Relaxed crystal structures

NbO2F (P4/mmm), relaxed in r2SCAN:
{"group": "P4/mmm", "cell": {"a": 3.853, "c": 4.089}, "sites": [["Nb", "1a", 0, 0, 0], ["O", "2f", 0.5, 0, 0], ["F", "1b", 0, 0, 0.5]]}

NbO2F (Pmma), relaxed in r2SCAN:
{"group": "Pmma", "cell": {"a": 5.635, "b": 3.784, "c": 5.622}, "sites": [["Nb", "2e", 0.25, 0, 0.2247], ["O", "2a", 0, 0, 0], ["F", "2c", 0, 0, 0.5], ["O", "2f", 0.25, 0.5, 0.2783]]}

NbO2F (Pma2), relaxed in r2SCAN:
{"group": "Pma2", "cell": {"a": 5.629, "b": 5.617, "c": 3.808}, "sites": [["Nb", "2c", 0.25, 0.2248, 0.018], ["O", "2a", 0, 0, -0.0011], ["F", "2b", 0, 0.5, 0.9914], ["O", "2c", 0.25, 0.2763, 0.4963]]}

NbO2F (P-6m2), relaxed in r2SCAN:
{"group": "P-6m2", "cell": {"a": 7.741, "c": 3.779}, "sites": [["Nb", "3j", 0.4912, 0.5088, 0], ["O", "3j", 0.2175, 0.7825, 0], ["F", "3j", 0.7901, 0.2099, 0], ["O", "3k", 0.5145, 0.4855, 0.5]]}

NbO2F (Cmmm), relaxed in r2SCAN:
{"group": "Cmmm", "cell": {"a": 5.91, "b": 11.58, "c": 3.808}, "sites": [["Nb", "4i", 0, 0.148, 0], ["F", "4g", 0.2079, 0, 0], ["O", "4e", 0.25, 0.25, 0], ["O", "4j", 0, 0.1282, 0.5]]}

NbO2F (Cm), relaxed in r2SCAN:
{"group": "Cm", "cell": {"a": 13.359, "b": 7.73, "c": 3.81, "beta": 90}, "sites": [["Nb", "2a", 0, 0, 0.01], ["Nb", "4b", 0.7689, 0.2598, 0.012], ["O", "4b", 0.9026, 0.1781, -0.009], ["F", "2a", 0.7236, 0, 0.9841], ["F", "4b", 0.1161, 0.1815, 0.9835], ["O", "2a", 0.2962, 0, -0.0092], ["O", "2a", 0.0217, 0, 0.4882], ["O", "4b", 0.7504, 0.2412, 0.489]]}

NbOI2 (C2), relaxed in r2SCAN:
{"group": "C2", "cell": {"a": 15.984, "b": 3.925, "c": 7.563, "beta": 105.18}, "sites": [["Nb", "4c", -0.0002, 0, 0.2075], ["O", "4c", -0.0002, 0.463, 0.2118], ["I", "4c", 0.1486, 0.9604, 0.083], ["I", "4c", 0.122, 0.9551, 0.5671]]}

NbO2F (P-6m2), relaxed in PBEsol:
{"group": "P-6m2", "cell": {"a": 7.729, "c": 3.775}, "sites": [["Nb", "3j", 0.4916, 0.5084, 0], ["O", "3j", 0.2184, 0.7816, 0], ["F", "3j", 0.7908, 0.2092, 0], ["O", "3k", 0.515, 0.485, 0.5]]}

NbO2F (Cmmm), relaxed in r2SCAN:
{"group": "Cmmm", "cell": {"a": 6.306, "b": 11.341, "c": 3.76}, "sites": [["Nb", "4i", 0, 0.1287, 0], ["O", "4g", 0.1959, 0, 0], ["F", "4e", 0.25, 0.25, 0], ["O", "4j", 0, 0.1605, 0.5]]}
